Relaxed structures from a DFT study of the midpoint of the slip by 1/2[1-11] on (110) in a random bcc Mo0.917Nb0.083 alloy

They can include metastable forms and reference structures, such as a clean host or a free molecule. Learned potentials proposed many of the starting structures, and made any amorphous part.

The alloy (Mo66Nb6), relaxed in r2SCAN with the slip held at 50% of its length:
72
Lattice="7.303 -5.164 0 1.8257 10.328 0 -1.3693 0 13.5973" pbc="T T T"
Nb 5.942 -1.292 1.212
Mo 6.849 -3.896 1.254
Mo 3.13 -1.284 1.291
Mo 2.28 1.288 1.285
Mo 5.034 1.308 1.257
Mo 7.78 1.278 1.33
Mo 1.431 3.866 1.298
Mo 4.136 3.865 1.267
Mo 6.846 3.882 1.34
Mo 3.188 6.457 1.265
Mo 5.908 6.475 1.278
Mo 2.249 9.041 1.274
Mo 5.024 -2.581 3.509
Mo 1.354 0.002 3.51
Mo 4.106 -0.013 3.483
Mo 6.862 0.006 3.509
Mo 0.454 2.582 3.498
Mo 3.192 2.569 3.508
Mo 5.942 2.573 3.515
Mo 2.276 5.158 3.516
Nb 5.009 5.17 3.52
Mo 7.777 5.17 3.515
Mo 1.383 7.748 3.525
Mo 4.087 7.769 3.521
Mo 6.856 -3.865 5.736
Mo 3.179 -1.302 5.726
Mo 5.946 -1.309 5.736
Mo 2.261 1.291 5.736
Nb 5.032 1.297 5.723
Mo 7.784 1.284 5.74
Mo 1.367 3.871 5.73
Mo 6.859 3.883 5.747
Mo 3.183 6.45 5.748
Mo 4.095 3.889 5.758
Mo 5.944 6.464 5.754
Mo 2.273 9.041 5.75
Mo 5.033 -2.604 7.971
Mo 1.345 -0.003 7.974
Nb 4.101 -0.01 7.993
Mo 6.867 -0.004 7.971
Mo 0.453 2.58 7.974
Mo 3.175 2.598 7.963
Mo 5.952 2.594 7.988
Mo 2.269 5.163 7.982
Mo 5.023 5.174 7.966
Mo 7.77 5.169 7.983
Mo 1.374 7.743 7.976
Mo 4.101 7.736 7.973
Mo 3.18 -1.303 10.204
Mo 5.95 -1.291 10.197
Mo -0.443 1.287 10.201
Mo 2.254 1.293 10.206
Mo 5.026 1.277 10.216
Mo 1.341 3.882 10.209
Nb 4.106 3.878 10.214
Mo 6.876 3.88 10.199
Mo 0.456 6.457 10.218
Mo 3.191 6.465 10.198
Mo 5.942 6.458 10.201
Mo 2.287 9.024 10.205
Mo 5.027 -2.603 12.376
Mo 4.097 0.006 12.381
Mo 0.433 2.588 12.446
Mo 3.118 2.58 12.446
Mo 2.275 5.178 12.429
Mo 7.787 5.159 12.422
Mo 1.429 7.747 12.428
Mo 4.142 7.749 12.436
Mo 1.378 -0.006 12.452
Mo 6.838 -0.025 12.468
Nb 5.929 2.581 12.494
Mo 5.015 5.19 12.467

The alloy (Mo66Nb6), relaxed in r2SCAN with the slip held at 50% of its length:
72
Lattice="7.303 -5.164 0 1.8257 10.328 0 0.4564 -1.291 13.5956" pbc="T T T"
Mo 5.446 3.877 1.046
Mo 5.482 -3.909 1.083
Mo 1.859 -1.317 1.068
Mo 4.543 -1.31 1.081
Nb 7.298 -1.283 1.124
Mo 0.942 1.246 1.067
Mo 3.64 1.299 1.061
Mo 6.344 1.356 1.1
Mo 2.742 3.893 1.089
Mo 8.255 3.876 1.071
Mo 4.57 6.446 1.101
Mo 1.826 6.488 1.097
Mo 6.839 -3.841 3.503
Mo 3.159 -1.266 3.518
Mo 5.901 -1.298 3.537
Mo 7.807 1.229 3.516
Mo 2.278 1.303 3.507
Mo 5.02 1.253 3.502
Mo 4.103 3.86 3.52
Nb 6.847 3.866 3.485
Mo 3.205 6.448 3.538
Mo 5.907 6.505 3.539
Mo 2.3 9.064 3.519
Mo 1.405 3.865 3.556
Mo 5 -2.591 5.738
Mo 1.365 0.011 5.745
Nb 6.861 0.009 5.74
Mo 3.202 2.575 5.745
Mo 8.686 2.594 5.747
Mo 5.019 5.155 5.745
Mo 7.772 -2.601 5.757
Mo 4.077 0.006 5.76
Mo 5.928 2.59 5.756
Mo 2.316 5.16 5.763
Mo 7.762 5.172 5.767
Mo 4.095 7.751 5.762
Mo 6.853 -3.892 7.98
Mo 3.166 -1.29 7.982
Nb 5.926 -1.303 8.003
Mo 2.274 1.291 7.988
Mo 5.002 1.305 7.963
Mo 7.781 1.3 7.992
Mo 1.397 3.865 7.98
Mo 4.102 3.866 7.982
Mo 6.852 3.886 7.963
Mo 5.919 6.449 7.985
Mo 3.204 6.452 7.973
Mo 2.291 9.044 7.987
Mo 5.011 -2.596 10.226
Mo 7.769 -2.582 10.226
Mo 1.375 0.002 10.218
Mo 4.09 -0.003 10.225
Mo 6.849 -0.015 10.217
Mo 3.173 2.583 10.218
Nb 5.927 2.591 10.213
Mo 8.704 2.592 10.195
Mo 2.29 5.157 10.221
Mo 5.013 5.177 10.209
Mo 7.771 5.172 10.219
Mo 4.106 7.737 10.218
Mo 6.848 -3.883 12.438
Mo 3.198 -1.297 12.435
Nb 7.759 1.288 12.439
Mo 1.375 3.868 12.448
Mo 5.938 6.449 12.443
Mo 3.225 6.451 12.44
Mo 2.3 9.04 12.445
Mo 5.928 -1.303 12.453
Mo 2.275 1.3 12.457
Mo 4.982 1.286 12.453
Mo 4.098 3.884 12.451
Mo 6.845 3.898 12.453

The alloy (Mo66Nb6), relaxed in r2SCAN with the slip held at 50% of its length:
72
Lattice="7.303 -5.164 0 1.8257 10.328 0 -0.4564 1.291 13.5979" pbc="T T T"
Mo 4.536 -1.288 1.086
Nb 7.301 -1.288 1.096
Mo 0.919 1.28 1.09
Mo 3.644 1.288 1.085
Mo 6.385 1.289 1.095
Mo 2.751 3.881 1.088
Mo 5.464 3.866 1.076
Mo 8.225 3.883 1.114
Mo 1.848 6.453 1.083
Mo 4.572 6.452 1.103
Mo 7.297 6.458 1.081
Mo 3.659 9.043 1.085
Mo 6.377 -2.564 3.348
Mo 2.721 0.006 3.325
Mo 5.475 0.025 3.32
Mo 7.339 2.546 3.265
Mo 1.818 2.581 3.316
Mo 4.538 2.555 3.272
Mo 3.637 5.148 3.337
Mo 0.932 5.163 3.345
Mo 2.758 7.737 3.308
Mo 5.462 7.797 3.318
Mo 1.847 10.331 3.33
Nb 6.39 5.155 3.379
Mo 4.096 -0.021 5.746
Mo 3.171 2.585 5.75
Nb 5.939 2.598 5.682
Mo 1.392 7.757 5.74
Mo 5.025 -2.609 5.768
Mo 6.854 -0.056 5.769
Mo 1.38 0.001 5.779
Mo 0.474 2.58 5.771
Mo 2.267 5.181 5.771
Mo 4.987 5.209 5.809
Mo 7.794 5.186 5.804
Mo 4.097 7.747 5.753
Mo 6.857 -3.867 8.003
Mo 3.192 -1.305 7.993
Mo 5.947 -1.31 7.998
Mo 2.262 1.286 8.004
Nb 5.017 1.279 8
Mo 7.772 1.294 7.983
Mo 1.366 3.87 7.998
Mo 4.091 3.882 7.966
Mo 6.863 3.881 8.004
Mo 3.174 6.46 7.997
Mo 5.934 6.473 7.984
Mo 2.292 9.029 7.991
Mo 5.029 -2.574 10.23
Mo 1.368 -0.006 10.22
Mo 4.1 -0.012 10.235
Mo 6.859 -0.002 10.224
Mo 0.459 2.585 10.233
Mo 3.179 2.579 10.223
Mo 5.935 2.564 10.221
Mo 2.264 5.164 10.22
Nb 5.014 5.171 10.22
Mo 7.79 5.171 10.206
Mo 1.376 7.742 10.225
Mo 4.098 7.761 10.222
Mo 7.776 1.278 12.447
Mo 6.86 -3.87 12.46
Mo 3.184 -1.29 12.455
Mo 5.927 -1.299 12.452
Mo 2.276 1.289 12.453
Mo 5.011 1.284 12.455
Mo 1.371 3.876 12.462
Mo 4.079 3.868 12.471
Nb 6.852 3.87 12.456
Mo 3.196 6.458 12.459
Mo 5.934 6.478 12.47
Mo 2.306 9.038 12.463

The alloy (Mo66Nb6), relaxed in r2SCAN with the slip held at 50% of its length:
72
Lattice="7.303 -5.164 0 1.8257 10.328 0 1.3693 0 13.5957" pbc="T T T"
Mo 4.545 -1.288 1.106
Nb 7.308 -1.292 1.105
Mo 0.927 1.276 1.104
Mo 3.642 1.29 1.096
Mo 6.377 1.297 1.118
Mo 2.754 3.875 1.111
Mo 5.463 3.862 1.091
Mo 8.228 3.876 1.12
Mo 1.836 6.461 1.1
Mo 4.558 6.462 1.107
Mo 7.301 6.458 1.085
Mo 3.66 9.042 1.096
Mo 2.737 -0.008 3.341
Mo 5.457 0.001 3.314
Mo 8.228 0.017 3.348
Mo 1.832 2.579 3.325
Mo 4.548 2.579 3.339
Mo 7.318 2.575 3.32
Mo 3.635 5.164 3.328
Nb 6.386 5.163 3.33
Mo 9.153 5.158 3.327
Mo 2.749 7.748 3.335
Mo 5.466 7.76 3.33
Mo 6.391 -2.584 3.351
Mo 7.303 -1.319 5.535
Mo 4.567 -1.293 5.586
Mo 0.917 1.279 5.568
Mo 3.6 1.292 5.561
Nb 6.368 1.316 5.571
Mo 2.727 3.871 5.562
Mo 5.469 3.909 5.576
Mo 8.236 3.872 5.552
Mo 1.86 6.448 5.554
Mo 4.574 6.452 5.563
Mo 7.324 6.467 5.57
Mo 3.66 9.031 5.572
Mo 4.997 -2.583 8.009
Mo 7.775 -2.616 8.008
Mo 1.353 0.003 8.02
Mo 4.073 -0.001 8.011
Nb 6.869 -0.03 7.998
Mo 3.203 2.578 8.006
Mo 5.931 2.605 8.013
Mo 8.665 2.584 7.982
Mo 2.344 5.157 7.997
Mo 5.025 5.177 8.017
Mo 7.738 5.181 7.977
Mo 4.096 7.752 7.99
Mo 6.849 -3.858 10.239
Mo 3.189 -1.295 10.232
Mo 5.92 -1.304 10.246
Mo 8.684 -1.294 10.23
Mo 2.289 1.294 10.243
Mo 5.011 1.279 10.235
Mo 7.775 1.265 10.234
Mo 4.091 3.869 10.24
Nb 6.847 3.877 10.23
Mo 9.609 3.89 10.215
Mo 3.197 6.453 10.229
Mo 5.919 6.474 10.235
Mo 5.011 -2.578 12.456
Mo 7.756 -2.59 12.456
Mo 1.379 0.003 12.458
Mo 4.106 -0.003 12.462
Mo 6.842 -0.011 12.462
Mo 3.198 2.584 12.461
Mo 5.906 2.574 12.479
Nb 8.674 2.578 12.459
Mo 2.302 5.15 12.458
Mo 5.019 5.169 12.463
Mo 7.753 5.189 12.477
Mo 4.126 7.752 12.466

The alloy (Mo66Nb6), relaxed in r2SCAN with the slip held at 50% of its length:
72
Lattice="7.303 -5.164 0 1.8257 10.328 0 -1.3693 0 13.5963" pbc="T T T"
Mo 5.474 -3.872 1.094
Mo 1.835 -1.285 1.105
Mo 4.544 -1.29 1.113
Nb 7.308 -1.294 1.111
Mo 0.928 1.274 1.107
Mo 3.645 1.291 1.105
Mo 6.377 1.299 1.122
Mo 2.754 3.875 1.113
Mo 5.46 3.863 1.095
Mo 8.226 3.878 1.122
Mo 1.836 6.462 1.103
Mo 4.559 6.46 1.108
Mo 3.639 -2.56 3.347
Mo 0.018 -0.001 3.341
Mo 2.73 -0.004 3.348
Mo 5.469 -0.005 3.329
Mo 1.831 2.576 3.343
Mo 4.554 2.576 3.343
Mo 7.315 2.573 3.33
Mo 3.635 5.167 3.337
Nb 6.383 5.167 3.345
Mo 2.746 7.751 3.348
Mo 6.393 -2.588 3.359
Mo 0.931 5.174 3.352
Mo 5.481 -3.857 5.586
Mo 1.817 -1.285 5.576
Mo 4.546 -1.303 5.575
Mo 7.315 -1.307 5.579
Mo 0.921 1.298 5.575
Mo 3.635 1.284 5.579
Nb 6.406 1.291 5.562
Mo 2.737 3.869 5.556
Mo 5.474 3.881 5.573
Mo 8.223 3.888 5.578
Mo 1.844 6.455 5.565
Mo 4.555 6.451 5.577
Mo 3.62 -2.589 7.81
Mo 6.402 -2.616 7.816
Mo -0.018 0.01 7.804
Mo 2.686 0.003 7.805
Mo 1.845 2.585 7.803
Mo 4.566 2.591 7.762
Mo 7.308 2.584 7.821
Mo 0.981 5.163 7.803
Mo 3.663 5.182 7.752
Mo 6.375 5.169 7.817
Mo 2.729 7.757 7.802
Nb 5.48 -0.032 7.868
Mo 3.213 -1.295 10.237
Mo -0.439 1.283 10.247
Mo 2.277 1.287 10.239
Mo 1.305 3.868 10.24
Nb 4.096 3.892 10.193
Mo 6.905 3.887 10.231
Mo 3.184 6.481 10.228
Mo 2.302 9.027 10.245
Mo 5.918 -1.315 10.3
Mo 5.017 1.287 10.258
Mo 0.438 6.438 10.253
Mo 5.951 6.467 10.253
Mo 5.018 -2.592 12.469
Mo 1.374 -0.009 12.47
Mo 4.09 -0.005 12.486
Mo 6.86 -0.006 12.48
Mo 0.466 2.582 12.479
Mo 3.159 2.583 12.483
Nb 5.929 2.587 12.468
Mo 2.282 5.166 12.465
Mo 5.02 5.187 12.481
Mo 7.776 5.163 12.474
Mo 1.392 7.747 12.477
Mo 4.102 7.74 12.472

The alloy (Mo66Nb6), relaxed in r2SCAN with the slip held at 50% of its length:
72
Lattice="7.303 -5.164 0 1.8257 10.328 0 0.4564 -1.291 13.5973" pbc="T T T"
Mo 5.472 -3.866 1.108
Mo 1.836 -1.291 1.116
Mo 4.543 -1.29 1.123
Nb 7.311 -1.294 1.119
Mo 0.927 1.277 1.112
Mo 3.645 1.289 1.115
Mo 6.378 1.298 1.123
Mo 2.761 3.87 1.13
Mo 5.471 3.855 1.113
Mo 8.228 3.874 1.13
Mo 1.823 6.473 1.116
Mo 4.551 6.468 1.132
Mo 7.323 -5.167 3.345
Mo 2.727 -0.003 3.347
Mo 5.466 -0.002 3.331
Mo 1.83 2.576 3.348
Mo 7.317 2.576 3.342
Mo 3.633 5.166 3.346
Mo 3.641 -2.566 3.357
Mo 6.394 -2.587 3.36
Mo 8.234 0.01 3.355
Mo 4.553 2.577 3.351
Nb 6.384 5.165 3.354
Mo 2.747 7.75 3.354
Mo 5.486 -3.869 5.6
Mo 1.82 -1.288 5.585
Mo 4.547 -1.3 5.575
Mo 7.314 -1.307 5.579
Mo 0.922 1.297 5.586
Mo 3.628 1.294 5.588
Nb 6.401 1.3 5.567
Mo 2.738 3.871 5.578
Mo 5.461 3.886 5.596
Mo 8.231 3.883 5.587
Mo 4.553 6.449 5.591
Mo 1.852 6.453 5.585
Mo 7.313 -5.157 7.816
Mo 3.637 -2.588 7.809
Mo 6.396 -2.6 7.813
Mo 2.709 -0.003 7.815
Nb 5.472 -0.016 7.831
Mo 8.248 -0.013 7.797
Mo 1.821 2.585 7.818
Mo 4.547 2.596 7.807
Mo 7.312 2.604 7.823
Mo 3.655 5.152 7.819
Mo 6.397 5.171 7.815
Mo 2.736 7.749 7.81
Mo 5.479 -3.864 10.034
Mo 1.816 -1.281 10.04
Mo 6.402 1.236 10.015
Mo 0.907 1.303 10.039
Mo 3.63 1.283 10.045
Mo 1.853 6.454 9.991
Mo 4.556 6.497 10.022
Mo 4.549 -1.289 10.064
Mo 7.309 -1.29 10.056
Mo 2.722 3.874 10.07
Nb 5.48 3.862 10.109
Mo 8.246 3.865 10.065
Nb 7.756 1.306 12.43
Mo 6.834 -3.878 12.462
Mo 3.201 -1.3 12.481
Mo 5.934 -1.303 12.492
Mo 2.29 1.281 12.483
Mo 4.995 1.296 12.477
Mo 1.389 3.831 12.491
Mo 4.087 3.865 12.545
Mo 6.843 3.926 12.542
Mo 3.218 6.461 12.459
Mo 5.921 6.451 12.47
Mo 2.3 9.045 12.494

The alloy (Mo66Nb6), relaxed in r2SCAN with the slip held at 50% of its length:
72
Lattice="7.303 -5.164 0 1.8257 10.328 0 -1.3693 0 13.5973" pbc="T T T"
Nb 4.116 3.872 1.212
Mo 6.839 -3.871 1.265
Mo 3.195 -1.282 1.34
Mo 5.901 -1.287 1.274
Mo 2.257 1.311 1.278
Mo 5.023 1.268 1.254
Mo 7.758 1.288 1.285
Mo 1.304 3.88 1.291
Mo 6.908 3.866 1.298
Mo 5.954 6.442 1.33
Mo 3.208 6.472 1.257
Mo 2.31 9.029 1.267
Mo 5.034 -2.58 3.525
Nb 1.358 0.006 3.52
Mo 4.126 0.006 3.515
Mo 6.831 0.002 3.51
Mo 0.436 2.605 3.521
Mo 3.198 2.583 3.509
Mo 5.932 2.582 3.498
Mo 2.281 5.151 3.483
Mo 5.037 5.17 3.509
Mo 7.753 5.158 3.516
Mo 1.367 7.733 3.508
Mo 4.117 7.737 3.515
Mo 6.834 -3.878 5.748
Mo 3.208 -1.281 5.747
Mo 5.03 1.299 5.736
Mo 7.738 1.291 5.736
Mo 1.353 3.862 5.726
Mo 4.12 3.855 5.736
Mo 6.844 3.871 5.73
Mo 5.958 6.448 5.74
Nb 3.206 6.461 5.723
Mo 5.925 -1.287 5.75
Mo 2.292 1.3 5.754
Mo 2.269 9.053 5.758
Mo 5.026 -2.585 7.976
Mo 1.372 0.01 7.966
Mo 4.118 0.005 7.983
Mo 6.822 -0.003 7.974
Mo 0.449 2.572 7.973
Mo 3.208 2.56 7.971
Mo 5.93 2.58 7.974
Nb 2.275 5.154 7.993
Mo 5.042 5.16 7.971
Mo 7.746 5.163 7.982
Mo 1.349 7.762 7.963
Mo 4.126 7.758 7.988
Mo 3.225 -1.284 10.199
Mo 5.939 -1.304 10.205
Mo -0.46 1.301 10.198
Mo 2.291 1.294 10.201
Mo 5.035 1.287 10.201
Mo 1.354 3.861 10.204
Mo 4.125 3.873 10.197
Mo 6.818 3.882 10.209
Mo 3.2 6.441 10.216
Mo 0.428 6.457 10.206
Mo 5.934 6.457 10.218
Nb 2.281 9.042 10.214
Mo 5.08 -2.581 12.428
Mo 4.135 -0.005 12.422
Mo 0.49 2.585 12.436
Mo 3.201 2.561 12.376
Mo 5.91 2.588 12.446
Mo 2.272 5.17 12.381
Mo 7.752 5.178 12.429
Mo 1.293 7.744 12.446
Mo 1.364 0.026 12.467
Mo 6.855 -0.006 12.452
Mo 5.012 5.139 12.468
Nb 4.103 7.745 12.494

The alloy (Mo66Nb6), relaxed in r2SCAN with the slip held at 50% of its length:
72
Lattice="7.303 -5.164 0 1.8257 10.328 0 0.4564 -1.291 13.5956" pbc="T T T"
Mo 1.795 -1.287 1.046
Mo 5.477 -3.84 1.097
Mo 4.604 -1.288 1.071
Mo 7.336 -1.317 1.068
Mo 6.419 1.246 1.067
Mo 0.918 1.282 1.101
Mo 3.656 1.256 1.083
Mo 2.717 3.854 1.081
Nb 5.473 3.881 1.124
Mo 8.219 3.893 1.089
Mo 1.814 6.463 1.061
Mo 4.518 6.52 1.1
Mo 6.857 -3.88 3.538
Nb 3.196 -1.298 3.485
Mo 5.951 -1.264 3.519
Mo 2.256 1.341 3.539
Mo 5.014 1.323 3.503
Mo 7.755 1.303 3.507
Mo 1.333 3.898 3.518
Mo 4.075 3.866 3.537
Mo 3.194 6.417 3.502
Mo 5.982 6.393 3.516
Mo 2.278 9.024 3.52
Mo 6.882 3.865 3.556
Mo 5.035 -2.57 5.747
Mo 1.367 -0.009 5.745
Mo 6.842 0.011 5.745
Mo 3.174 2.573 5.738
Mo 8.679 2.575 5.745
Nb 5.035 5.173 5.74
Mo 7.747 -2.577 5.762
Mo 4.11 0.008 5.767
Mo 5.946 2.563 5.757
Mo 2.251 5.17 5.76
Mo 7.793 5.16 5.763
Mo 4.102 7.754 5.756
Mo 6.855 -3.876 7.973
Mo 3.2 -1.278 7.963
Mo 5.942 -1.284 7.987
Mo 2.268 1.285 7.985
Mo 5.028 1.272 7.98
Mo 7.751 1.291 7.988
Mo 1.34 3.874 7.982
Nb 4.1 3.861 8.003
Mo 6.874 3.865 7.98
Mo 3.176 6.469 7.963
Mo 5.955 6.464 7.992
Mo 2.276 9.03 7.982
Mo 5.053 -2.572 10.195
Mo 7.757 -2.591 10.218
Mo 1.362 0.013 10.209
Mo 4.119 0.008 10.219
Mo 6.852 0.002 10.218
Mo 3.186 2.568 10.226
Mo 5.943 2.582 10.226
Mo 8.65 2.583 10.218
Mo 5.023 5.149 10.217
Mo 2.264 5.161 10.225
Mo 7.767 5.157 10.221
Nb 4.101 7.755 10.213
Mo 6.876 -3.877 12.44
Mo 5.951 -1.288 12.445
Mo 2.286 1.285 12.443
Mo 5.023 1.281 12.438
Mo 1.372 3.867 12.435
Mo 6.853 3.868 12.448
Nb 5.933 6.452 12.439
Mo 3.194 -1.266 12.453
Mo 7.752 1.3 12.457
Mo 4.102 3.861 12.453
Mo 3.157 6.45 12.453
Mo 2.272 9.048 12.451

The alloy (Mo66Nb6), relaxed in r2SCAN with the slip held at 50% of its length:
72
Lattice="7.303 -5.164 0 1.8257 10.328 0 -0.4564 1.291 13.5979" pbc="T T T"
Mo 4.573 -1.281 1.114
Mo 7.31 -1.285 1.085
Mo 0.921 1.288 1.103
Mo 3.645 1.294 1.081
Mo 6.396 1.28 1.09
Mo 2.71 3.876 1.086
Nb 5.475 3.876 1.096
Mo 8.228 3.881 1.088
Mo 1.818 6.452 1.085
Mo 4.559 6.453 1.095
Mo 7.325 6.453 1.083
Mo 3.638 9.03 1.076
Mo 6.409 -2.591 3.308
Mo 5.499 0.003 3.33
Mo 1.81 2.633 3.318
Mo 4.551 2.6 3.348
Mo 7.295 2.581 3.316
Mo 0.895 5.17 3.325
Mo 3.65 5.189 3.32
Mo 6.41 5.163 3.345
Mo 2.712 7.719 3.272
Mo 5.514 7.71 3.265
Mo 1.811 10.312 3.337
Nb 2.739 -0.009 3.379
Mo 5.043 -2.571 5.74
Mo 2.27 5.143 5.746
Mo 1.345 7.749 5.75
Nb 4.113 7.762 5.682
Mo 1.335 0.045 5.809
Mo 4.142 0.022 5.804
Mo 6.858 0.001 5.779
Mo 0.445 2.583 5.753
Mo 3.2 2.555 5.768
Mo 5.951 2.58 5.772
Mo 5.029 5.108 5.769
Mo 7.744 5.181 5.771
Mo 6.826 -3.868 7.997
Mo 3.211 -1.283 8.004
Mo 5.943 -1.299 7.991
Mo 2.282 1.309 7.984
Mo 5.032 1.297 8.003
Mo 7.739 1.286 8.004
Mo 1.367 3.859 7.993
Mo 4.121 3.854 7.998
Mo 6.843 3.87 7.998
Nb 3.191 6.443 8
Mo 5.946 6.458 7.983
Mo 2.265 9.046 7.966
Mo 5.028 -2.586 10.225
Nb 1.363 0.007 10.22
Mo 4.139 0.007 10.206
Mo 6.845 -0.006 10.22
Mo 0.447 2.597 10.222
Mo 3.203 2.59 10.23
Mo 5.937 2.585 10.233
Mo 2.274 5.152 10.235
Mo 5.033 5.162 10.224
Mo 7.741 5.164 10.22
Mo 1.353 7.743 10.223
Mo 4.109 7.728 10.221
Mo 5.95 6.442 12.447
Mo 6.847 -3.87 12.459
Nb 3.2 -1.294 12.456
Mo 5.957 -1.29 12.463
Mo 2.283 1.314 12.47
Mo 5.034 1.294 12.46
Mo 7.753 1.289 12.453
Mo 1.358 3.874 12.455
Mo 4.101 3.865 12.452
Mo 6.848 3.876 12.462
Mo 3.185 6.448 12.455
Mo 2.253 9.032 12.471

The alloy (Mo66Nb6), relaxed in r2SCAN with the slip held at 50% of its length:
72
Lattice="7.303 -5.164 0 1.8257 10.328 0 1.3693 0 13.5957" pbc="T T T"
Mo 4.577 -1.288 1.12
Mo 7.311 -1.286 1.096
Mo 0.907 1.298 1.107
Mo 3.65 1.294 1.085
Mo 6.404 1.276 1.104
Mo 2.719 3.876 1.106
Nb 5.482 3.872 1.105
Mo 8.231 3.875 1.111
Mo 1.817 6.454 1.096
Mo 4.551 6.461 1.118
Mo 7.313 6.461 1.1
Mo 3.637 9.026 1.091
Mo 6.401 -2.58 3.335
Nb 2.735 -0.001 3.33
Mo 5.502 -0.006 3.327
Mo 8.214 -0.008 3.341
Mo 1.815 2.596 3.33
Mo 7.309 2.579 3.325
Mo 3.631 5.165 3.314
Mo 6.403 5.181 3.348
Mo 9.112 5.164 3.328
Mo 2.723 7.743 3.339
Mo 5.492 7.739 3.32
Mo 4.565 2.58 3.351
Mo 5.477 3.845 5.535
Mo 4.585 -1.292 5.552
Mo 7.312 -1.297 5.572
Mo 0.923 1.288 5.563
Mo 3.672 1.303 5.57
Mo 6.394 1.279 5.568
Mo 2.741 3.871 5.586
Mo 8.205 3.871 5.562
Mo 7.338 6.448 5.554
Mo 1.774 6.456 5.561
Nb 4.542 6.48 5.571
Mo 3.643 9.073 5.576
Mo 5.014 -2.58 7.982
Mo 7.747 -2.576 7.99
Mo 1.373 0.013 8.017
Mo 4.087 0.017 7.977
Mo 6.831 0.003 8.02
Mo 5.95 2.548 8.008
Mo 3.171 2.581 8.009
Mo 8.68 2.578 8.006
Nb 5.043 5.134 7.998
Mo 2.247 5.163 8.011
Mo 7.821 5.157 7.997
Mo 4.105 7.769 8.013
Mo 6.848 -3.875 10.229
Nb 3.196 -1.287 10.23
Mo 5.957 -1.274 10.215
Mo 8.666 -1.295 10.232
Mo 2.268 1.31 10.235
Mo 5.023 1.306 10.239
Mo 7.766 1.294 10.243
Mo 4.095 3.86 10.246
Mo 6.858 3.87 10.23
Mo 9.569 3.869 10.24
Mo 3.185 6.443 10.235
Mo 5.949 6.429 10.234
Nb 5.022 -2.586 12.459
Mo 7.778 -2.576 12.466
Mo 1.368 0.005 12.463
Mo 4.102 0.025 12.477
Mo 6.856 0.003 12.458
Mo 3.185 2.586 12.456
Mo 5.931 2.574 12.456
Mo 8.675 2.584 12.461
Mo 2.28 5.161 12.462
Mo 5.017 5.153 12.462
Mo 7.779 5.15 12.458
Mo 4.081 7.738 12.479

The alloy (Mo66Nb6), relaxed in r2SCAN with the slip held at 50% of its length:
72
Lattice="7.303 -5.164 0 1.8257 10.328 0 -1.3693 0 13.5963" pbc="T T T"
Mo 5.488 -3.866 1.103
Mo 1.809 -1.301 1.095
Mo 4.575 -1.286 1.122
Mo 7.312 -1.285 1.105
Mo 0.908 1.296 1.108
Mo 3.648 1.292 1.094
Mo 6.406 1.274 1.107
Mo 2.718 3.874 1.113
Nb 5.482 3.87 1.111
Mo 8.231 3.875 1.113
Mo 1.819 6.455 1.105
Mo 4.552 6.464 1.122
Mo 3.664 -2.591 3.33
Mo 6.397 -2.577 3.348
Mo -0.016 0.003 3.337
Nb 2.732 0.003 3.345
Mo 5.495 -0.001 3.341
Mo 1.813 2.604 3.347
Mo 7.308 2.576 3.343
Mo 0.904 5.16 3.348
Mo 3.643 5.159 3.329
Mo 2.728 7.74 3.343
Mo 4.567 2.576 3.359
Mo 6.408 5.174 3.352
Mo 5.495 -3.873 5.565
Mo 1.822 -1.283 5.573
Mo 4.572 -1.276 5.578
Mo 7.294 -1.285 5.576
Mo 0.904 1.287 5.577
Mo 3.655 1.307 5.586
Mo 6.398 1.298 5.575
Mo 2.72 3.861 5.575
Mo 5.489 3.857 5.579
Mo 8.214 3.869 5.556
Mo 1.809 6.448 5.579
Nb 4.58 6.455 5.562
Mo 3.656 -2.58 7.821
Mo 6.381 -2.571 7.802
Mo 0.012 0.018 7.752
Mo 2.724 0.004 7.817
Mo 5.459 0.01 7.804
Mo 4.576 2.548 7.816
Mo 1.794 2.575 7.81
Mo 7.323 2.585 7.803
Mo 0.86 5.167 7.805
Mo 6.458 5.163 7.803
Mo 2.74 7.755 7.762
Nb 3.655 5.132 7.868
Mo 3.254 -1.277 10.231
Mo 5.954 -1.301 10.245
Mo -0.468 1.317 10.228
Mo 5.038 1.283 10.247
Mo 1.387 3.869 10.237
Mo 6.782 3.868 10.24
Mo 0.451 6.451 10.239
Nb 2.271 9.056 10.193
Mo 2.3 1.303 10.253
Mo 4.093 3.849 10.3
Mo 5.915 6.438 10.253
Mo 3.192 6.451 10.258
Mo 5.044 -2.581 12.477
Mo 1.368 0.023 12.481
Mo 4.125 -0.001 12.474
Mo 6.851 -0.009 12.47
Mo 0.45 2.576 12.472
Mo 3.192 2.572 12.469
Mo 5.943 2.582 12.479
Mo 2.264 5.159 12.486
Mo 5.034 5.158 12.48
Mo 7.759 5.166 12.465
Mo 1.334 7.747 12.483
Nb 4.104 7.751 12.468
